Relaxed surfaces of PdSn2 (P4/mbm)

Miller indices refer to the conventional cell with roughly a = 6.5 Å, c = 9.4 Å. A slab's termination, or an adsorbate's site, needn't be the most stable one. Unless it was free, the lattice is the bulk crystal's, which may come from another functional.

A (111) slab (36 Pd and 72 Sn atoms), relaxed in r2SCAN:
108
Lattice="11.4383 0 0 4.0409 16.8443 0 0 0 26.6761" pbc="T T F"
Sn 8.718 3.643 7.176
Sn 14.44 16.562 7.195
Sn 6.07 0.164 7.901
Sn 4.239 4.363 7.942
Sn 2.371 8.574 7.954
Sn 11.949 12.793 7.967
Sn 7.056 5.805 8.215
Sn 3.466 13.876 8.233
Sn 1.541 0.686 8.443
Sn 11.149 4.884 8.441
Sn 9.335 9.087 8.508
Sn 7.446 13.358 8.515
Pd 6.477 2.918 8.736
Pd 4.633 6.99 8.781
Pd 14.133 11.282 8.814
Pd 12.367 15.421 8.773
Pd 1.968 3.372 9.252
Pd 11.554 7.542 9.323
Pd 9.703 11.806 9.319
Pd 7.809 16.037 9.333
Sn 4.699 9.594 9.723
Sn 8.343 1.157 9.781
Sn 4.236 1.861 9.866
Sn 2.366 6.052 9.884
Pd 7.114 8.071 9.902
Sn 11.904 10.233 9.899
Pd 5.18 12.408 9.905
Sn 10.056 14.502 9.878
Pd 8.909 3.902 10.008
Pd 14.771 16.54 10.009
Sn 11.183 2.392 10.503
Sn 9.316 6.56 10.533
Sn 7.446 10.813 10.486
Sn 5.569 15.052 10.541
Sn 6.464 3.796 11.306
Sn 5.313 6.426 11.324
Sn 14.19 12.186 11.34
Sn 13.03 14.824 11.326
Sn 2.432 3.573 11.988
Sn 12.033 7.786 12.008
Sn 10.161 12.004 12.025
Sn 8.311 16.217 12.013
Sn 3.544 9.085 12.421
Sn 7.207 0.661 12.485
Pd 4.722 2.067 12.623
Pd 2.881 6.294 12.636
Sn 7.518 8.324 12.616
Sn 5.658 12.531 12.615
Pd 10.572 14.695 12.642
Sn 9.344 4.099 12.677
Pd 12.438 10.479 12.655
Sn 15.223 16.739 12.68
Pd 11.609 2.587 13.338
Pd 9.764 6.804 13.33
Pd 7.911 11.009 13.338
Pd 6.057 15.214 13.346
Sn 2.437 1.075 13.999
Sn 12.037 5.279 13.996
Pd 5.25 7.323 14.034
Pd 3.383 11.539 14.021
Pd 12.941 15.724 14.04
Pd 7.059 3.106 14.053
Sn 10.164 9.487 14.061
Sn 8.303 13.694 14.06
Sn 4.573 4.513 14.192
Sn 12.277 12.933 14.255
Sn 9.349 1.6 14.689
Sn 7.511 5.801 14.663
Sn 5.661 10.014 14.651
Sn 3.788 14.231 14.668
Sn 13.07 9.832 15.336
Sn 5.317 1.378 15.37
Sn 2.791 7.194 15.351
Sn 10.509 15.591 15.352
Sn 10.253 6.966 16.135
Sn 6.505 15.458 16.144
Sn 12.036 2.781 16.173
Sn 8.376 11.205 16.19
Pd 2.871 1.271 16.668
Pd 12.488 5.478 16.668
Sn 7.545 3.313 16.81
Sn 5.765 7.516 16.799
Pd 10.641 9.61 16.771
Sn 3.918 11.785 16.777
Pd 8.708 13.947 16.774
Sn 13.455 15.966 16.793
Sn 3.437 4.016 16.895
Sn 11.122 12.424 16.954
Pd 8.013 5.981 17.343
Pd 9.812 1.802 17.424
Pd 6.119 10.212 17.357
Pd 4.268 14.476 17.353
Pd 5.303 2.256 17.941
Pd 3.455 6.596 17.903
Pd 13.127 10.736 17.862
Pd 11.188 15.028 17.896
Sn 0.631 0.289 18.235
Sn 10.24 4.488 18.233
Sn 8.376 8.66 18.161
Sn 6.486 12.931 18.168
Sn 12.356 8.142 18.443
Sn 8.765 16.213 18.461
Sn 7.541 0.811 18.734
Sn 3.873 9.225 18.709
Sn 13.451 13.444 18.722
Sn 5.711 5.009 18.775
Sn 3.063 1.531 19.5
Sn 1.381 5.456 19.481

A (111) slab (18 Pd and 36 Sn atoms), relaxed in r2SCAN with the first 18 atoms held:
54
Lattice="9.1985 0 0 4.5993 10.4729 0 0 0 25.9704" pbc="T T F"
Sn 2.3 1.642 11.287
Sn 6.899 1.649 11.272
Sn 6.899 4.784 11.874
Sn 4.591 8.191 11.919
Sn 9.207 8.191 11.919
Pd 4.599 3.114 11.997
Pd 9.199 3.114 11.997
Pd 6.899 9.65 12.632
Pd 11.498 9.65 12.632
Sn 4.608 0.636 13.346
Sn 9.19 0.636 13.346
Pd 4.599 5.713 13.267
Pd 9.199 5.713 13.267
Sn 2.3 4.043 13.391
Sn 6.899 7.185 13.978
Sn 11.498 7.177 13.993
Sn 5.444 3.404 14.698
Sn 8.354 3.404 14.698
Sn 2.3 3.5 7.22
Sn 6.899 3.601 7.247
Sn 11.498 6.585 7.847
Sn 4.587 10.127 7.829
Sn 9.211 10.127 7.829
Pd 4.547 4.952 8.124
Pd 9.251 4.952 8.124
Pd 2.3 1.071 8.597
Pd 6.899 1.094 8.603
Sn 6.899 6.045 9.144
Sn 4.599 2.498 9.193
Sn 9.199 2.498 9.193
Pd 4.532 7.666 9.211
Pd 9.266 7.666 9.211
Sn 6.899 9.086 9.806
Sn 11.498 9.153 9.863
Sn 3.748 5.378 10.631
Sn 10.05 5.378 10.631
Sn 6.899 10.119 15.436
Sn 11.498 10.186 15.456
Pd 4.6 1.127 16.022
Pd 9.198 1.127 16.022
Sn 4.585 6.263 16.074
Sn 9.213 6.263 16.074
Sn 2.3 2.79 16.173
Pd 6.899 7.693 16.691
Pd 11.498 7.748 16.698
Pd 4.644 3.801 17.266
Pd 9.154 3.801 17.266
Sn 4.621 9.159 17.529
Sn 9.177 9.159 17.529
Sn 6.899 2.143 17.84
Sn 6.899 5.284 18.06
Sn 11.498 5.259 18.098
Sn 4.012 1.468 18.769
Sn 9.786 1.468 18.769

A (101) slab (12 Pd and 24 Sn atoms), relaxed in r2SCAN:
36
Lattice="6.5044 0 0 0 11.4383 0 0 0 23.9985" pbc="T T F"
Sn 1.425 9.901 7.104
Sn 4.95 5.836 7.544
Sn 1.532 5.869 7.584
Pd 3.295 7.988 7.562
Pd 3.201 3.651 8.213
Sn 1.518 1.435 8.286
Sn 4.895 1.478 8.398
Sn 5.557 8.96 8.637
Pd 3.319 10.646 8.951
Sn 2.051 8.254 9.846
Pd 6.43 6.508 9.944
Sn 4.857 4.214 10.244
Sn 1.553 4.229 10.263
Pd 6.484 2.009 10.741
Sn 1.617 11.228 11.037
Sn 4.919 11.189 11.064
Sn 4.227 7.171 11.446
Pd 6.465 8.947 11.552
Pd 3.213 4.683 12.447
Sn 0.974 6.459 12.553
Sn 1.667 2.44 12.934
Sn 4.869 2.402 12.961
Pd 3.232 0.183 13.257
Sn 4.805 9.401 13.736
Sn 1.605 9.415 13.754
Pd 3.178 7.122 14.055
Sn 5.303 5.376 14.153
Pd 0.066 2.984 15.047
Sn 2.305 4.67 15.361
Sn 1.643 0.714 15.6
Sn 4.77 0.757 15.712
Pd 6.453 9.979 15.786
Pd 0.043 5.642 16.436
Sn 4.784 7.761 16.414
Sn 1.698 7.793 16.454
Sn 4.677 3.729 16.895

A (112) slab (24 Pd and 48 Sn atoms), relaxed in r2SCAN:
72
Lattice="9.1985 0 0 0 13.1583 0 0 0 26.4166" pbc="T T F"
Sn 2.3 6.355 7.122
Sn 4.618 10.482 7.244
Sn 9.179 10.482 7.244
Sn 2.3 1.285 7.72
Sn 6.899 1.313 7.727
Pd 0.067 7.749 7.944
Pd 4.532 7.749 7.944
Sn 5.31 5.078 8.183
Sn 8.488 5.078 8.183
Pd 2.3 11.717 8.397
Pd 6.899 11.684 8.412
Sn 6.899 8.86 8.702
Sn 2.3 9.011 8.787
Pd 0.042 2.484 8.965
Pd 4.557 2.484 8.965
Sn 2.3 4.125 9.103
Sn 4.609 12.908 9.326
Sn 9.189 12.908 9.326
Sn 6.899 2.962 10.405
Sn 4.624 7.256 10.532
Sn 9.173 7.256 10.532
Pd 4.613 4.525 10.997
Pd 9.185 4.525 10.997
Sn 6.899 11.207 11.052
Sn 2.3 11.285 11.093
Pd 2.3 8.49 11.522
Sn 0.844 1.898 11.558
Sn 3.755 1.898 11.558
Pd 6.899 8.464 11.586
Sn 2.3 5.677 12.046
Sn 6.899 5.676 12.13
Pd 4.623 12.446 12.126
Pd 9.175 12.446 12.126
Sn 6.899 0.917 12.561
Sn 4.605 9.661 12.684
Sn 9.193 9.661 12.684
Sn 0.005 4.093 13.733
Sn 4.594 4.093 13.733
Sn 2.3 12.836 13.856
Pd 0.024 1.308 14.291
Pd 4.575 1.308 14.291
Sn 2.3 8.077 14.287
Sn 6.899 8.076 14.371
Pd 2.3 5.29 14.831
Pd 6.899 5.264 14.895
Sn 5.444 11.856 14.859
Sn 8.354 11.856 14.859
Sn 6.899 2.468 15.324
Sn 2.3 2.546 15.365
Pd 0.014 9.228 15.419
Pd 4.585 9.228 15.419
Sn 0.025 6.497 15.885
Sn 4.574 6.497 15.885
Sn 2.3 10.791 16.012
Sn 0.009 0.846 17.091
Sn 4.59 0.846 17.091
Sn 6.899 9.628 17.314
Pd 4.641 11.269 17.452
Pd 9.157 11.269 17.452
Sn 6.899 4.742 17.63
Sn 2.3 4.893 17.715
Pd 6.899 2.036 18.02
Pd 2.3 2.069 18.005
Sn 0.711 8.676 18.234
Sn 3.889 8.676 18.234
Pd 4.666 6.004 18.473
Pd 9.131 6.004 18.473
Sn 2.3 12.441 18.689
Sn 6.899 12.468 18.697
Sn 0.019 3.272 19.173
Sn 4.58 3.272 19.173
Sn 6.899 7.398 19.295

A (001) slab (12 Pd and 24 Sn atoms), relaxed in r2SCAN:
36
Lattice="6.5044 0 0 0 6.5044 0 0 0 33.0979" pbc="T T F"
Pd 3.252 0 7.754
Sn 1.537 1.715 8.748
Sn 4.967 4.79 8.748
Sn 4.963 1.711 8.766
Sn 1.541 4.793 8.766
Pd 0 0 10.501
Pd 3.252 3.252 10.501
Sn 2.223 1.029 11.802
Sn 4.281 5.475 11.802
Sn 5.466 2.214 11.859
Sn 1.038 4.29 11.859
Pd 0 0 13.374
Pd 3.252 3.252 13.374
Sn 1.635 1.617 14.93
Sn 4.87 4.887 14.93
Sn 4.884 1.631 14.954
Sn 1.621 4.873 14.954
Pd 3.252 0 16.549
Pd 0 3.252 16.549
Sn 1.631 1.621 18.144
Sn 4.873 4.884 18.144
Sn 4.887 1.635 18.168
Sn 1.617 4.87 18.168
Pd 0 0 19.723
Pd 3.252 3.252 19.723
Sn 2.214 1.038 21.238
Sn 4.29 5.466 21.238
Sn 5.475 2.223 21.296
Sn 1.029 4.281 21.296
Pd 0 0 22.597
Pd 3.252 3.252 22.597
Sn 1.711 1.541 24.332
Sn 4.79 1.537 24.35
Sn 1.715 4.967 24.35
Sn 4.793 4.963 24.332
Pd 0 3.252 25.344

A (110) slab (18 Pd and 36 Sn atoms), relaxed in r2SCAN with the first 18 atoms held:
54
Lattice="9.1985 0 0 0 9.4089 0 0 0 26.6225" pbc="T T F"
Sn 6.899 0 11.739
Pd 0 1.446 12.584
Pd 4.599 1.446 12.584
Sn 2.3 3.081 12.592
Sn 6.899 3.081 12.575
Sn 2.3 6.328 12.592
Sn 6.899 6.328 12.575
Pd 0 7.963 12.584
Pd 4.599 7.963 12.584
Sn 2.3 0 13.428
Sn 5.444 0 14.883
Sn 8.354 0 14.883
Sn 4.608 3.081 14.883
Sn 9.19 3.081 14.883
Pd 2.3 4.704 14.883
Pd 6.899 4.704 14.883
Sn 4.608 6.328 14.883
Sn 9.19 6.328 14.883
Sn 2.3 0 7.316
Sn 6.899 3.083 7.941
Sn 2.3 3.167 7.946
Sn 2.3 6.242 7.946
Sn 6.899 6.326 7.941
Pd 0.062 1.445 8.219
Pd 4.537 1.445 8.219
Pd 0.062 7.964 8.219
Pd 4.537 7.964 8.219
Sn 6.899 0 8.75
Sn 4.604 3.122 10.277
Sn 9.194 3.122 10.277
Sn 4.604 6.287 10.277
Sn 9.194 6.287 10.277
Sn 0.864 0 10.372
Sn 3.735 0 10.372
Pd 2.3 4.704 10.371
Pd 6.899 4.704 10.35
Sn 2.3 0 16.468
Pd 4.608 1.459 17.087
Pd 9.19 1.459 17.087
Sn 6.899 3 17.149
Sn 6.899 6.409 17.149
Pd 4.608 7.95 17.087
Pd 9.19 7.95 17.087
Sn 2.3 3.061 17.173
Sn 2.3 6.348 17.173
Sn 6.899 0 18.372
Pd 6.899 4.704 19.182
Pd 2.3 4.704 19.258
Sn 0.733 0 19.456
Sn 3.867 0 19.456
Sn 0.008 3.087 19.477
Sn 4.591 3.087 19.477
Sn 0.008 6.322 19.477
Sn 4.591 6.322 19.477

A (203) slab (30 Pd and 60 Sn atoms), relaxed in r2SCAN:
90
Lattice="6.5044 0 0 0 27.1085 0 0 0 24.1391" pbc="T T F"
Sn 5.128 12.508 7.245
Sn 4.628 26.063 7.245
Sn 1.628 3.264 7.509
Sn 4.79 3.277 7.517
Sn 1.605 7.847 7.505
Sn 4.807 7.81 7.5
Sn 1.624 16.818 7.509
Sn 4.967 16.832 7.517
Sn 1.647 21.401 7.505
Sn 4.95 21.365 7.5
Pd 6.404 1 7.724
Sn 1.935 12.029 7.723
Pd 3.352 14.554 7.724
Sn 1.318 25.583 7.723
Pd 6.459 5.526 7.763
Pd 6.409 10.079 7.823
Pd 3.297 19.08 7.763
Pd 3.347 23.634 7.823
Sn 4.105 10.419 9.268
Sn 5.651 23.973 9.268
Sn 1.629 0.976 9.774
Sn 4.797 0.979 9.838
Sn 1.642 5.541 9.827
Pd 0.001 12.24 9.789
Sn 1.623 14.53 9.774
Sn 4.96 14.533 9.838
Sn 1.611 19.095 9.827
Pd 3.251 25.794 9.789
Pd 3.219 3.252 9.93
Sn 4.818 5.535 9.86
Pd 0.033 16.807 9.93
Sn 4.938 19.09 9.86
Pd 3.233 7.841 9.956
Pd 0.019 21.395 9.956
Sn 1.053 9.606 10.169
Sn 2.199 23.161 10.169
Sn 5.467 8.142 11.628
Sn 4.289 21.696 11.628
Pd 3.251 9.865 12.048
Sn 1.633 12.163 12.003
Sn 4.836 12.159 11.981
Pd 0.001 23.419 12.048
Sn 1.62 25.718 12.003
Sn 4.921 25.713 11.981
Pd 0 0.925 12.07
Sn 4.885 3.24 12.136
Pd 6.503 5.539 12.091
Pd 3.252 14.479 12.07
Sn 4.872 16.795 12.136
Pd 3.253 19.093 12.091
Sn 1.584 3.245 12.158
Sn 1.669 16.799 12.158
Sn 2.215 7.262 12.511
Sn 1.037 20.816 12.511
Sn 4.305 5.797 13.97
Sn 5.451 19.352 13.97
Pd 6.485 7.563 14.183
Pd 6.471 12.151 14.209
Pd 3.271 21.117 14.183
Pd 3.285 25.706 14.209
Sn 1.707 0.871 14.301
Sn 1.566 9.868 14.279
Sn 4.894 9.863 14.312
Sn 1.545 14.425 14.301
Sn 1.686 23.423 14.279
Sn 4.863 23.417 14.312
Sn 4.875 0.873 14.366
Pd 3.253 3.164 14.35
Sn 4.881 14.428 14.366
Pd 6.503 16.718 14.35
Sn 0.853 4.985 14.871
Sn 2.399 18.539 14.871
Pd 3.157 5.324 16.316
Pd 0.095 18.878 16.316
Pd 0.1 0.85 16.415
Sn 5.187 3.375 16.416
Pd 3.207 9.878 16.376
Pd 3.152 14.404 16.415
Sn 4.57 16.929 16.416
Pd 0.045 23.432 16.376
Sn 1.555 7.593 16.639
Sn 4.857 7.557 16.634
Sn 1.537 12.126 16.622
Sn 4.88 12.14 16.63
Sn 1.698 21.148 16.639
Sn 4.899 21.111 16.634
Sn 1.715 25.681 16.622
Sn 4.876 25.694 16.63
Sn 1.876 2.895 16.895
Sn 1.376 16.45 16.895
